Relaxed surfaces of Zr4ZnGa10Al (Pmm2)

Miller indices refer to the conventional cell with roughly a = 3.9 Å, b = 4.0 Å, c = 17.3 Å. A slab's termination, or an adsorbate's site, needn't be the most stable one. Unless it was free, the lattice is the bulk crystal's, which may come from another functional.

A (001) slab (1 Al, 10 Ga, 1 Zn and 4 Zr atoms), relaxed in r2SCAN+rVV10 with the first 8 atoms held:
16
Lattice="3.9359 0 0 0 3.9477 0 0 0 30.1261" pbc="T T F"
Ga 1.968 0 11.817
Zn 0 1.974 11.818
Ga 1.968 1.974 13.821
Zr 0 0 13.903
Ga 1.968 0 16.14
Ga 0 1.974 16.14
Al 0 0 18.218
Zr 1.968 1.974 18.431
Ga 1.968 0 7.58
Ga 0 1.974 7.6
Zr 0 0 9.753
Ga 1.968 1.974 9.822
Ga 1.968 0 20.434
Ga 0 1.974 20.432
Zr 1.968 1.974 22.373
Ga 0 0 22.719

A (114) slab (5 Al, 50 Ga, 5 Zn and 20 Zr atoms), relaxed in r2SCAN+rVV10 with the first 16 atoms held:
80
Lattice="5.5745 0 0 -0.0335 20.5772 0 0 0 24.5485" pbc="T T F"
Al 0.034 1.119 12.229
Zr 0.025 6.196 12.185
Ga 0.008 16.491 12.19
Zr 2.796 16.56 12.234
Zr 2.821 1.299 12.345
Ga 1.423 3.732 12.255
Ga 4.21 3.732 12.255
Ga 2.812 6.335 12.275
Ga 1.415 8.914 12.279
Ga 4.202 8.913 12.279
Zr 0.017 11.547 12.318
Ga 1.406 14.052 12.275
Zn 4.193 14.052 12.275
Ga 1.398 19.195 12.275
Ga 4.185 19.196 12.275
Ga 2.804 11.616 12.363
Ga 1.396 6.829 7.23
Ga 4.203 6.826 7.231
Al 0.011 4.334 7.309
Ga 1.388 17.06 7.325
Ga 2.796 9.468 7.375
Ga 2.8 14.677 7.375
Zn 4.129 17.015 7.407
Ga 1.474 1.791 7.638
Ga 4.118 1.819 7.628
Zr 0.011 9.271 7.617
Ga 5.516 20.175 7.616
Zr 2.798 4.385 7.696
Zr 0.004 14.535 7.724
Zr 2.733 19.624 7.713
Ga 1.368 11.89 7.784
Ga 4.226 11.875 7.795
Ga 1.4 5.3 9.844
Ga 4.215 5.3 9.838
Ga 0.022 7.738 9.844
Ga 2.738 17.921 9.791
Zr 5.53 18.132 9.778
Al 2.805 2.701 9.926
Zr 2.81 7.743 9.854
Zn 1.414 15.596 9.861
Ga 4.173 15.568 9.886
Ga 1.45 0.154 10.017
Ga 4.143 0.158 10.015
Zr 0.018 2.84 10.002
Ga 1.414 10.348 9.983
Ga 4.204 10.343 9.991
Ga 0.012 13.115 10.046
Zr 2.796 13.064 10
Zr 2.826 4.666 14.513
Ga 1.41 7.417 14.533
Ga 4.269 7.415 14.536
Zr 0.014 15.047 14.546
Ga 2.799 15.008 14.522
Ga 0.039 4.729 14.554
Ga 1.393 17.741 14.597
Ga 4.19 17.745 14.593
Al 2.791 20.247 14.632
Ga 1.46 2.16 14.679
Ga 4.192 2.16 14.683
Zr 2.857 10.009 14.734
Zn 1.391 12.518 14.693
Ga 4.22 12.545 14.673
Zr 0.003 20.325 14.705
Ga 0.076 10.179 14.754
Zr 0.049 3.139 16.806
Ga 1.402 5.839 16.787
Ga 4.281 5.808 16.795
Zr 2.805 13.56 16.833
Ga 1.438 16.184 16.811
Ga 4.164 16.195 16.804
Zr 0.078 8.49 16.857
Ga 2.872 8.138 17.034
Zr 2.8 18.789 16.973
Al 0.015 18.572 17.147
Ga 1.428 11.022 17.249
Zn 4.252 11.069 17.157
Ga 0.01 13.438 17.199
Ga 1.429 0.623 17.269
Ga 4.235 0.63 17.269
Ga 2.835 3.113 17.252

A (011) slab (6 Al, 60 Ga, 6 Zn and 24 Zr atoms), relaxed in r2SCAN+rVV10 with the first 36 atoms held:
96
Lattice="7.8717 0 0 0 17.74 0 0 0 26.5813" pbc="T T F"
Ga 1.968 15.039 11.349
Ga 5.904 15.039 11.349
Ga 0 6.015 11.384
Ga 3.936 6.015 11.384
Ga 1.968 3.901 11.866
Ga 5.904 3.901 11.866
Ga 0 12.778 11.865
Ga 3.936 12.778 11.865
Zr 0 1.722 12.364
Zr 3.936 1.722 12.364
Zr 1.968 10.544 12.375
Zr 5.904 10.544 12.375
Ga 0 8.598 12.819
Ga 3.936 8.598 12.819
Ga 1.968 17.432 12.827
Ga 5.904 17.432 12.827
Zr 1.968 6.616 13.271
Zr 5.904 6.616 13.271
Zr 0 15.398 13.291
Zr 3.936 15.398 13.291
Ga 0 4.339 13.791
Ga 3.936 4.339 13.791
Ga 1.968 13.217 13.789
Ga 5.904 13.217 13.789
Ga 1.968 2.08 14.307
Ga 5.904 2.08 14.307
Al 0 11.192 14.251
Al 3.936 11.192 14.251
Ga 1.968 9.037 14.743
Ga 5.904 9.037 14.743
Zn 0 0.131 14.752
Zn 3.936 0.131 14.752
Ga 0 6.894 15.233
Ga 3.936 6.894 15.233
Ga 1.968 15.917 15.197
Ga 5.904 15.917 15.197
Ga 7.862 4.316 7.716
Ga 1.974 13.175 7.726
Ga 4.003 11.733 8.067
Ga 7.816 11.716 8.058
Ga 2.009 2.875 8.152
Ga 5.851 2.887 8.167
Zr 1.972 9.698 8.533
Zr 5.898 9.662 8.537
Zr 3.937 0.824 8.599
Zr 7.868 0.857 8.568
Ga 0.01 7.715 8.839
Ga 3.926 7.661 8.81
Ga 5.915 16.518 8.841
Ga 1.957 16.572 8.875
Zr 1.923 5.698 9.418
Zr 5.952 5.717 9.435
Zr 0.042 14.527 9.427
Zr 3.888 14.548 9.44
Ga 3.924 3.57 9.837
Ga 5.91 12.398 9.835
Ga 0.005 3.419 10.116
Ga 1.967 12.254 10.11
Al 3.944 10.218 10.416
Al 7.864 10.239 10.413
Ga 5.906 1.145 10.466
Ga 1.967 1.184 10.466
Ga 1.978 8.133 10.829
Ga 5.895 8.142 10.835
Zn 3.94 16.972 10.885
Zn 7.865 16.971 10.868
Ga 1.953 4.808 15.45
Ga 0.013 13.664 15.542
Ga 5.915 4.712 15.67
Ga 3.938 13.599 15.706
Zr 0.054 2.615 16.265
Zr 3.881 2.613 16.263
Zr 1.924 11.448 16.3
Zr 5.95 11.447 16.302
Ga 5.918 0.527 16.538
Ga 3.92 9.413 16.485
Ga 1.951 0.601 17.069
Zr 1.921 7.37 17.123
Zr 5.943 7.474 17.087
Ga 0.017 9.508 17.143
Zr 3.903 16.293 17.113
Zr 0.036 16.153 17.151
Ga 2.17 14.175 17.643
Ga 4.235 5.288 17.711
Ga 7.572 5.279 17.681
Ga 5.689 14.196 17.731
Ga 1.961 4.246 17.869
Al 0.003 12.974 17.978
Ga 5.926 2.897 18.23
Al 3.927 12.178 18.201
Zn 7.652 0.906 18.557
Zn 4.18 0.966 18.577
Ga 2.388 9.896 18.615
Ga 5.444 9.934 18.627
Ga 3.947 7.921 19.024
Ga 5.89 16.887 19.011

A (116) slab (6 Al, 60 Ga, 6 Zn and 24 Zr atoms), relaxed in r2SCAN+rVV10 with the first 37 atoms held:
96
Lattice="5.5745 0 0 -0.0503 24.0582 0 0 0 26.5219" pbc="T T F"
Ga 2.812 3.481 11.007
Ga 1.415 6.01 11.514
Ga 4.202 6.009 11.513
Ga 1.389 18.033 11.508
Ga 4.177 18.032 11.507
Al 2.779 20.495 11.95
Zr 0.017 8.584 12.065
Ga 2.804 8.644 12.122
Zr -0.008 20.649 12.099
Ga 1.406 11.05 12.51
Zn 4.193 11.05 12.51
Ga 1.381 23.053 12.485
Ga 4.168 23.052 12.484
Zr 2.821 1.424 12.896
Ga 0.008 13.459 12.901
Ga 0.034 1.543 13.011
Zr 2.796 13.518 12.958
Ga 1.423 4.071 13.517
Ga 4.21 4.072 13.517
Ga 1.398 16.095 13.511
Ga 4.185 16.095 13.511
Al 0 18.557 13.954
Zr 2.812 6.647 14.068
Ga 0.025 6.706 14.126
Zr 2.787 18.711 14.102
Zn 1.415 9.113 14.514
Ga 4.202 9.112 14.514
Ga 1.389 21.115 14.488
Ga 4.177 21.115 14.488
Ga 2.804 11.522 14.905
Zr -0.008 23.545 14.899
Zr 0.017 11.581 14.962
Ga 2.779 23.664 15.014
Ga 1.431 2.135 15.521
Ga 4.219 2.134 15.52
Ga 1.406 14.158 15.515
Ga 4.193 14.157 15.515
Ga 1.524 22.475 7.327
Ga 4.016 22.467 7.333
Ga 4.368 10.023 7.834
Ga 1.33 10.179 7.791
Ga 2.79 12.727 7.803
Al 2.821 0.804 7.883
Zr 0.033 0.592 8.152
Ga 1.416 3.094 8.2
Ga 4.213 3.098 8.195
Zr -0.017 12.593 8.17
Ga 1.385 15.072 8.232
Zn 4.122 15.055 8.282
Ga 0.026 5.52 8.763
Ga 5.509 17.644 8.807
Zr 2.81 5.357 9.038
Zr 2.732 17.438 9.073
Ga 1.427 7.89 9.496
Ga 4.211 7.861 9.467
Ga 1.411 19.94 9.537
Ga 4.102 19.958 9.534
Al -0.016 22.322 9.759
Zr 2.816 10.524 10.091
Zr 2.772 22.639 10.106
Ga 0.024 10.702 10.209
Ga 1.436 1.015 10.455
Ga 4.202 1.016 10.453
Ga 4.143 13.045 10.476
Zn 1.436 13.061 10.46
Zr 0.028 3.414 10.947
Ga 2.735 15.385 10.851
Zr 5.529 15.495 10.918
Al 2.791 16.644 16.017
Zr 0.056 4.676 16.072
Zr 0.004 16.703 16.087
Ga 2.848 4.81 16.201
Zn 4.194 7.142 16.523
Ga 1.404 7.187 16.508
Ga 1.402 19.117 16.489
Ga 4.176 19.115 16.489
Zr 2.789 21.586 16.927
Zr 2.817 9.635 16.975
Ga 0.027 9.903 17.322
Ga 1.502 0.226 17.41
Ga 4.205 0.248 17.415
Ga 1.466 12.267 17.412
Ga 4.141 12.272 17.405
Ga 0.001 21.969 17.41
Zr 2.869 2.711 17.974
Zr 2.799 14.73 18.031
Al 0.014 14.55 18.186
Ga 0.094 2.617 18.275
Zn 1.46 5.127 18.676
Ga 1.406 17.045 18.742
Ga 4.185 17.046 18.744
Ga 4.212 5.09 18.75
Zr 0.022 7.602 18.822
Zr 0.004 19.523 18.754
Ga 2.806 7.398 18.928
Ga 2.792 19.376 18.983

A (115) slab (5 Al, 50 Ga, 5 Zn and 20 Zr atoms), relaxed in r2SCAN+rVV10 with the first 32 atoms held:
80
Lattice="5.5745 0 0 2.7453 22.2113 0 0 0 25.5759" pbc="T T F"
Ga 4.177 19.357 10.751
Ga 6.964 19.357 10.751
Al 2.779 21.849 10.969
Zr 5.566 22.016 11.103
Ga 1.423 2.233 11.271
Ga 4.21 2.234 11.271
Zr 5.6 4.691 11.461
Ga 2.812 4.82 11.565
Ga 1.415 7.384 11.841
Ga 4.202 7.383 11.841
Zr 5.591 9.998 12.158
Ga 2.804 10.062 12.21
Zn 4.193 12.494 12.379
Ga 6.981 12.493 12.379
Ga 5.583 14.928 12.551
Zr 2.796 14.992 12.603
Ga 4.185 17.609 12.921
Ga 6.972 17.608 12.921
Al 5.575 20.1 13.139
Zr 2.787 20.267 13.274
Ga 1.431 0.485 13.441
Ga 4.219 0.485 13.441
Zr 2.821 2.942 13.631
Ga 5.608 3.071 13.735
Ga 1.423 5.634 14.011
Ga 4.21 5.635 14.012
Zr 2.812 8.249 14.328
Ga 5.6 8.313 14.38
Zn 1.415 10.745 14.55
Ga 4.202 10.744 14.549
Ga 2.804 13.179 14.721
Zr 5.591 13.243 14.773
Ga 2.777 13.751 7.54
Ga 6.924 11.218 7.747
Ga 4.384 11.023 7.838
Zn 4.114 16.106 7.83
Ga 6.957 16.129 7.769
Zr 5.55 13.639 7.919
Ga 5.516 18.915 8.197
Zr 2.737 18.57 8.383
Al 2.812 1.594 8.607
Ga 4.116 21.234 8.64
Ga 6.987 21.209 8.641
Ga 1.438 4.05 8.805
Ga 4.189 4.05 8.799
Zr 5.599 1.596 9.007
Ga 5.614 6.617 9.175
Zr 2.819 6.449 9.442
Ga 4.213 9.009 9.619
Ga 1.446 9.054 9.652
Zr 2.819 11.746 10.014
Ga 5.603 11.955 10.122
Zn 7.015 14.325 10.149
Ga 4.14 14.307 10.173
Ga 2.734 16.69 10.352
Zr 5.525 16.803 10.353
Ga 4.182 15.914 15.055
Ga 6.973 15.909 15.056
Al 2.789 18.419 15.396
Zr 5.576 18.463 15.431
Ga 4.172 20.899 15.618
Ga 6.977 20.9 15.618
Zr 5.616 1.187 15.841
Ga 1.39 3.924 16.081
Ga 4.293 3.908 16.076
Ga 2.828 1.632 16.318
Zr 5.644 6.481 16.386
Ga 2.867 6.333 16.651
Zr 2.792 11.478 16.827
Zn 4.23 8.953 16.923
Ga 1.411 8.93 16.971
Ga 4.163 14.132 17.099
Ga 7.005 14.127 17.104
Ga 5.564 11.296 17.159
Zr 2.796 16.648 17.539
Al 5.585 16.472 17.668
Zr 5.577 21.499 17.839
Ga 4.182 19.023 18.033
Ga 6.979 19.022 18.036
Ga 2.79 21.369 18.083

A (113) slab (5 Al, 50 Ga, 5 Zn and 20 Zr atoms), relaxed in r2SCAN+rVV10 with the first 29 atoms held:
80
Lattice="5.5745 0 0 2.7621 19.2104 0 0 0 27.2001" pbc="T T F"
Al 2.796 6.456 11.541
Zr 5.583 6.649 11.634
Ga 1.406 3.979 11.891
Ga 4.193 3.979 11.891
Ga 2.804 1.285 12.136
Zr 5.591 1.359 12.172
Zn 4.177 18.085 12.519
Ga 6.964 18.085 12.519
Zr 5.575 15.603 12.867
Ga 2.787 15.678 12.903
Ga 4.185 12.985 13.149
Ga 6.972 12.986 13.149
Zr 5.583 10.276 13.388
Ga 2.796 10.425 13.46
Ga 1.406 7.84 13.757
Ga 4.193 7.84 13.757
Al 5.591 5.243 14.05
Zr 2.804 5.436 14.143
Ga 1.415 2.766 14.4
Ga 4.202 2.766 14.401
Ga 0.025 0.072 14.646
Zr 2.812 0.145 14.681
Ga 4.185 16.871 15.028
Zn 6.972 16.872 15.028
Zr 2.796 14.39 15.377
Ga 5.583 14.465 15.412
Ga 4.193 11.772 15.659
Ga 6.981 11.772 15.658
Zr 2.804 9.063 15.897
Zn 1.362 1.151 7.538
Ga 2.758 18.098 7.54
Ga 4.122 1.136 7.593
Zr 5.533 17.941 7.981
Ga 2.78 12.875 8.214
Ga 6.927 15.323 8.334
Ga 4.193 10.249 8.408
Ga 6.956 10.246 8.411
Ga 4.207 15.304 8.36
Zr 5.57 12.728 8.482
Al 5.578 7.767 8.766
Ga 5.552 2.815 9.095
Zr 2.79 7.867 9.145
Ga 1.407 5.25 9.443
Ga 4.164 5.237 9.446
Zr 2.761 2.579 9.661
Ga 1.351 0.09 10.001
Zn 4.201 0.093 10.012
Zr 2.771 16.812 10.343
Ga 5.562 16.882 10.447
Ga 4.189 14.097 10.718
Ga 6.963 14.104 10.707
Zr 2.792 11.505 10.896
Ga 5.578 11.466 10.86
Ga 1.393 9.064 11.166
Ga 4.196 9.064 11.164
Ga 5.593 9.131 15.928
Ga 1.441 6.585 16.348
Ga 4.179 6.586 16.352
Al 2.814 4.097 16.606
Zr 5.601 4.186 16.676
Ga 1.413 1.583 16.886
Ga 4.227 1.589 16.881
Ga 5.594 18.018 17.114
Zr 2.803 18.12 17.127
Zn 4.169 15.573 17.744
Zr 5.622 13.126 17.823
Ga 7.04 15.572 17.756
Ga 4.252 10.476 18.025
Ga 6.963 10.496 18.027
Ga 2.847 12.986 18.079
Zr 5.604 7.807 18.353
Ga 2.816 7.837 18.791
Zr 2.822 2.951 19.098
Ga 1.413 5.378 19.108
Ga 4.22 5.381 19.107
Ga 1.494 0.384 19.261
Ga 4.171 0.375 19.254
Al 5.612 2.779 19.33
Zr 5.615 17.074 19.634
Ga 2.833 17.306 19.98

A (116) slab (6 Al, 60 Ga, 6 Zn and 24 Zr atoms), relaxed in r2SCAN+rVV10 with the first 36 atoms held:
96
Lattice="5.5745 0 0 -0.0503 24.0582 0 0 0 27.0284" pbc="T T F"
Ga 1.389 11.821 11.513
Ga 4.177 11.822 11.514
Ga 1.364 23.845 11.507
Ga 4.152 23.845 11.508
Al 0.017 2.249 11.95
Zr 2.804 2.403 12.099
Zr 2.779 14.397 12.065
Ga -0.008 14.456 12.122
Ga 1.406 4.807 12.484
Ga 4.193 4.807 12.485
Zn 1.381 16.863 12.51
Ga 4.168 16.862 12.51
Zr 0.008 7.237 12.896
Ga 2.77 19.272 12.901
Ga 2.796 7.356 13.011
Zr -0.017 19.331 12.958
Ga 1.398 9.885 13.517
Ga 4.185 9.884 13.517
Ga 1.373 21.908 13.511
Ga 4.16 21.907 13.511
Al 2.812 0.312 13.954
Zr 0.025 0.465 14.102
Zr 0 12.459 14.068
Ga 2.787 12.519 14.126
Ga 1.415 2.869 14.488
Ga 4.202 2.869 14.488
Ga 1.389 14.925 14.514
Zn 4.177 14.925 14.514
Zr 2.804 5.299 14.899
Ga -0.008 17.334 14.905
Ga 0.017 5.418 15.014
Zr 2.779 17.393 14.962
Ga 1.406 7.946 15.52
Ga 4.193 7.947 15.521
Ga 1.381 19.97 15.515
Ga 4.168 19.97 15.515
Ga 1.249 4.261 7.312
Ga 4.342 4.27 7.307
Al 0.007 6.642 7.887
Zr 2.794 6.424 8.148
Ga -0.005 18.575 8.105
Ga 1.402 8.938 8.186
Ga 4.176 8.936 8.188
Zr 2.777 18.365 8.205
Zn 1.341 20.843 8.336
Ga 4.164 20.876 8.264
Ga 2.784 11.411 8.779
Ga 2.701 23.352 8.766
Zr -0.003 11.211 9.012
Zr 5.502 23.254 9.066
Ga 1.348 1.685 9.553
Ga 4.208 1.662 9.551
Ga 1.32 13.705 9.637
Ga 4.238 13.701 9.643
Al 2.797 4.062 9.73
Ga 2.77 16.061 9.697
Zr -0.019 16.346 10.044
Zr 0.01 4.389 10.093
Ga 1.397 6.819 10.458
Ga 4.191 6.817 10.46
Ga 1.4 18.782 10.521
Zn 4.174 18.829 10.505
Ga 5.523 21.149 10.813
Ga 0.005 9.243 10.906
Zr 2.794 9.243 10.931
Zr 2.74 21.292 10.962
Al -0.021 22.449 16.015
Zr 2.817 10.499 16.064
Zr 2.765 22.521 16.094
Ga 0.033 10.624 16.208
Ga 1.406 0.864 16.511
Ga 4.223 0.862 16.513
Zn 1.381 12.956 16.524
Ga 4.163 13.001 16.507
Zr 0.024 3.323 16.878
Zr 0.002 15.443 16.982
Ga 2.81 3.678 17.284
Ga 2.787 15.727 17.332
Ga 1.409 6.097 17.441
Ga 4.261 6.068 17.44
Ga 1.321 18.071 17.402
Ga 4.236 18.068 17.407
Zr 0.061 8.531 17.981
Zr -0.013 20.544 18.037
Al 2.775 20.328 18.173
Ga 2.863 8.484 18.307
Zn 4.222 10.943 18.694
Zr 2.815 1.306 18.815
Ga 1.399 10.913 18.759
Zr 2.783 13.424 18.821
Ga 1.386 22.821 18.774
Ga 4.153 22.817 18.776
Ga -0.008 13.21 18.924
Ga 0.027 1.047 19.119
Ga 1.258 3.434 19.729
Ga 4.374 3.444 19.707

A (115) slab (5 Al, 50 Ga, 5 Zn and 20 Zr atoms), relaxed in r2SCAN+rVV10 with the first 31 atoms held:
80
Lattice="5.5745 0 0 2.7453 22.2113 0 0 0 25.5351" pbc="T T F"
Zr 5.566 8.549 10.786
Ga 1.381 10.978 10.954
Ga 4.168 10.978 10.954
Zr 2.77 13.435 11.144
Ga 5.558 13.564 11.248
Ga 4.16 16.128 11.524
Ga 6.947 16.127 11.524
Zr 2.762 18.742 11.841
Ga 5.549 18.806 11.892
Ga 4.152 21.237 12.062
Zn 6.939 21.238 12.062
Ga 5.583 1.461 12.234
Zr 2.796 1.525 12.285
Ga 1.398 4.141 12.604
Ga 4.185 4.141 12.604
Al 5.575 6.633 12.822
Zr 2.787 6.8 12.957
Ga 1.389 9.229 13.124
Ga 4.177 9.229 13.124
Zr 5.566 11.686 13.314
Ga 2.779 11.815 13.418
Ga 4.168 14.378 13.694
Ga 6.956 14.379 13.694
Zr 5.558 16.993 14.011
Ga 2.77 17.057 14.063
Zn 4.16 19.489 14.233
Ga 6.947 19.489 14.232
Ga 5.549 21.923 14.404
Zr 2.762 21.987 14.456
Ga 1.406 2.393 14.774
Ga 4.193 2.392 14.774
Ga 2.787 0.309 7.526
Ga 1.407 2.633 7.491
Zr 5.577 0.119 7.644
Zn 4.128 2.571 7.606
Ga 5.525 5.525 8.032
Zr 2.743 5.098 8.096
Al 5.554 10.365 8.315
Ga 1.434 7.75 8.372
Ga 4.107 7.789 8.363
Ga 4.177 12.82 8.486
Ga 6.936 12.819 8.485
Zr 2.768 10.354 8.694
Ga 2.773 15.44 8.872
Zr 5.56 15.217 9.113
Ga 2.747 20.154 9.314
Ga 4.234 17.805 9.465
Ga 6.871 17.807 9.459
Zr 5.531 20.486 9.644
Zn 1.407 0.813 9.882
Ga 4.206 0.758 9.911
Ga 2.755 3.146 10.001
Zr 5.543 3.347 10.058
Ga 1.425 5.89 10.517
Ga 4.116 5.895 10.511
Al 2.778 8.436 10.715
Al 2.791 4.906 15.064
Zr 5.578 4.984 15.119
Ga 1.416 7.405 15.331
Ga 4.163 7.407 15.328
Zr 2.787 9.901 15.479
Ga 4.155 12.709 15.807
Ga 7.037 12.686 15.8
Ga 5.573 10.337 15.891
Zr 2.821 15.229 16.068
Ga 5.621 15.138 16.407
Zr 5.539 20.211 16.515
Zn 6.978 17.686 16.626
Ga 4.163 17.667 16.67
Ga 1.438 0.616 16.815
Ga 4.16 0.615 16.814
Ga 2.738 20.043 16.861
Zr 2.798 3.165 17.242
Al 5.586 2.953 17.354
Zr 5.575 8.05 17.576
Ga 1.387 5.502 17.762
Ga 4.199 5.506 17.754
Ga 2.788 7.815 17.905
Ga 4.017 10.248 18.316
Ga 1.559 10.252 18.307

A (101) slab (3 Al, 30 Ga, 3 Zn and 12 Zr atoms), relaxed in r2SCAN+rVV10 with the first 18 atoms held:
48
Lattice="3.9477 0 0 0 17.7373 0 0 0 26.5051" pbc="T T F"
Ga 0 0.755 11.338
Ga 1.974 9.588 11.33
Ga 1.974 2.709 11.782
Ga 0 11.732 11.817
Ga 0 4.971 12.297
Ga 1.974 13.848 12.299
Zr 1.974 7.205 12.805
Zr 0 16.026 12.795
Ga 0 9.152 13.248
Zn 1.974 0.319 13.257
Zr 0 2.353 13.719
Zr 1.974 11.134 13.7
Ga 1.974 4.534 14.216
Ga 0 13.41 14.218
Al 0 6.56 14.677
Ga 1.974 15.67 14.732
Ga 1.974 8.715 15.167
Ga 0 17.619 15.175
Ga 0 1.53 7.788
Ga 1.974 4.508 8.151
Ga 0 13.343 8.153
Ga 0 6.099 8.389
Ga 1.974 14.831 8.399
Zr 1.974 8.085 8.946
Zr 0 16.757 8.969
Ga 0 10.038 9.283
Zn 1.974 1.149 9.423
Zr 0 3.334 9.887
Zr 1.974 12.035 9.852
Ga 1.974 5.525 10.52
Ga 0 14.261 10.551
Al 0 7.547 10.838
Ga 1.974 16.546 10.895
Ga 1.974 1.828 15.613
Ga 0 10.743 15.647
Ga 1.974 12.927 15.928
Ga 0 4.081 16.029
Zr 0 15.119 16.638
Zr 1.974 6.264 16.693
Ga 0 8.293 17.162
Zn 1.974 17.217 17.162
Zr 0 1.542 17.499
Zr 1.974 10.33 17.557
Ga 1.974 3.479 18.082
Ga 0 12.329 18.139
Ga 1.974 13.855 18.307
Al 0 5.031 18.464
Ga 1.974 7.918 19.009

A (213) slab (7 Al, 70 Ga, 7 Zn and 28 Zr atoms), relaxed in r2SCAN+rVV10 with the first 42 atoms held:
112
Lattice="8.8221 0 0 -1.7771 18.0842 0 0 0 26.5686" pbc="T T F"
Zr -0.021 2.538 11.113
Zr -0.91 11.534 11.128
Ga 7.034 4.932 11.303
Ga 6.146 13.982 11.3
Ga 5.268 7.265 11.511
Ga 4.379 16.457 11.465
Ga 4.39 0.547 11.722
Ga 3.501 9.624 11.711
Al 1.735 11.995 11.907
Ga 2.623 2.717 11.98
Ga 0.857 5.19 12.145
Ga -0.032 14.24 12.142
Zr 7.912 7.68 12.305
Zr 7.024 16.636 12.331
Zn 7.034 0.804 12.564
Ga 6.146 9.882 12.553
Zr 5.268 3.053 12.798
Zr 4.379 12.048 12.812
Ga 3.501 5.447 12.987
Ga 2.613 14.497 12.985
Ga 0.846 16.972 13.149
Ga 1.735 7.779 13.195
Ga 0.857 1.062 13.406
Ga -0.032 10.139 13.395
Al 7.024 12.51 13.592
Ga 7.912 3.231 13.664
Ga 6.146 5.705 13.829
Ga 5.257 14.754 13.827
Zr 4.379 8.195 13.989
Zr 3.491 17.151 14.016
Zn 3.501 1.318 14.248
Ga 2.613 10.396 14.238
Zr 1.735 3.567 14.482
Zr 0.846 12.563 14.496
Ga -0.032 5.961 14.672
Ga -0.92 15.011 14.669
Ga 6.135 17.487 14.834
Ga 7.024 8.294 14.88
Ga 6.146 1.576 15.09
Ga 5.257 10.653 15.08
Ga 4.379 3.746 15.348
Al 3.491 13.025 15.276
Ga 7.838 8.391 7.463
Zn 6.912 17.375 7.538
Zr 6.031 10.468 7.817
Zr 7.004 1.487 7.886
Ga 5.408 3.769 8.005
Ga 4.462 12.776 8.001
Ga 3.55 5.382 8.35
Ga 1.572 8.678 8.302
Al -0.04 10.81 8.337
Ga 0.889 1.658 8.365
Ga 2.675 14.477 8.36
Ga 0.871 17.739 8.442
Ga 7.818 4.204 8.906
Ga 4.231 8.736 8.879
Ga 6.927 13.148 8.872
Zr 6.066 6.623 8.964
Zr 5.217 15.598 9.003
Zn 3.452 17.85 9.102
Ga 0.073 6.72 9.342
Zr 3.526 2.097 9.439
Zr 2.627 11.034 9.418
Ga -0.802 15.781 9.393
Ga 0.746 13.351 9.59
Ga 1.632 4.387 9.658
Ga 7.958 0.013 10.046
Ga 7.049 9.079 9.979
Ga 6.153 2.155 10.342
Al 5.26 11.3 10.29
Ga 4.483 4.655 10.624
Zr 2.633 7.128 10.586
Ga 3.606 13.645 10.609
Zr 1.76 16.079 10.612
Ga 0.853 9.358 10.833
Zn 1.747 0.291 10.878
Ga 2.603 6.205 15.418
Ga 1.687 15.216 15.458
Zr 0.853 8.721 15.674
Zr -0.037 17.681 15.696
Zn -0.048 1.809 15.912
Ga -0.941 10.896 15.92
Ga 5.125 6.548 16.148
Zr 7 4.133 16.212
Ga 4.246 15.552 16.205
Zr 6.102 13.112 16.263
Ga 3.494 9 16.475
Ga 2.596 18.077 16.452
Ga 2.5 2.165 16.925
Ga 1.628 11.243 16.952
Ga 7.143 15.868 17.14
Ga 8.021 6.891 17.18
Ga 0.788 4.353 17.32
Al -0.108 13.501 17.327
Zr 6.11 9.167 17.353
Zr 5.201 18.074 17.377
Zn 5.238 2.35 17.729
Zr 3.581 4.665 17.744
Ga 1.843 6.952 17.813
Zr 2.718 13.667 17.831
Ga 4.418 11.464 17.906
Ga 0.934 15.969 17.879
Ga 7.823 2.456 18.306
Ga 0.797 0.467 18.43
Ga 6.095 5.803 18.413
Ga 7.108 11.558 18.409
Ga -0.062 9.448 18.493
Al 5.255 14.887 18.492
Ga 4.265 7.427 18.797
Ga 3.314 16.402 18.814
Zr 3.494 0.542 18.905
Zr 2.654 9.615 18.92

A (105) slab (4 Al, 40 Ga, 4 Zn and 16 Zr atoms), relaxed in r2SCAN+rVV10 with the first 24 atoms held:
64
Lattice="3.9477 0 0 0 26.1992 0 0 0 25.1872" pbc="T T F"
Zr 0 17.354 10.926
Zr 1.974 4.287 10.963
Ga 1.974 7.083 11.164
Ga 0 20.207 11.191
Zr 1.974 9.903 11.391
Zr 0 23.062 11.459
Ga 1.974 12.923 11.847
Ga 0 26.017 11.84
Al 0 2.667 12.102
Ga 1.974 15.93 12.288
Ga 0 5.605 12.463
Zn 1.974 18.729 12.491
Ga 1.974 21.529 12.696
Ga 0 8.534 12.815
Ga 0 11.444 13.145
Ga 1.974 24.538 13.139
Zr 0 14.398 13.525
Zr 1.974 1.33 13.561
Ga 1.974 4.126 13.762
Ga 0 17.25 13.789
Zr 1.974 6.947 13.99
Zr 0 20.105 14.057
Ga 1.974 9.966 14.445
Ga 0 23.061 14.439
Ga 1.974 4.546 7.864
Ga 0 17.64 7.873
Ga 1.974 1.91 7.982
Ga 0 15.033 8.021
Ga 1.974 10.17 8.273
Zr 1.974 7.327 8.411
Zr 0 20.356 8.415
Ga 0 23.187 8.373
Zr 1.974 12.967 8.863
Zr 0 26.063 8.916
Ga 0 2.849 9.365
Al 0 5.681 9.451
Ga 1.974 15.852 9.469
Ga 1.974 18.815 9.5
Ga 0 8.671 9.713
Zn 1.974 21.739 9.787
Ga 1.974 24.377 9.847
Ga 0 11.368 9.914
Ga 1.974 1.177 10.675
Ga 0 14.238 10.679
Al 0 25.838 14.666
Ga 1.974 12.895 14.808
Ga 0 2.506 15.243
Zn 1.974 15.64 15.219
Ga 1.974 18.641 15.491
Ga 0 5.672 15.6
Ga 0 8.411 15.622
Ga 1.974 21.515 15.569
Zr 0 11.377 16.133
Zr 1.974 24.452 16.198
Zr 1.974 4.003 16.473
Zr 0 17.084 16.534
Ga 0 14.305 16.562
Ga 1.974 1.192 16.673
Ga 1.974 9.32 17.103
Al 0 22.318 17.067
Ga 1.974 6.728 17.19
Ga 0 19.75 17.176
Ga 0 25.953 17.401
Zn 1.974 12.859 17.508
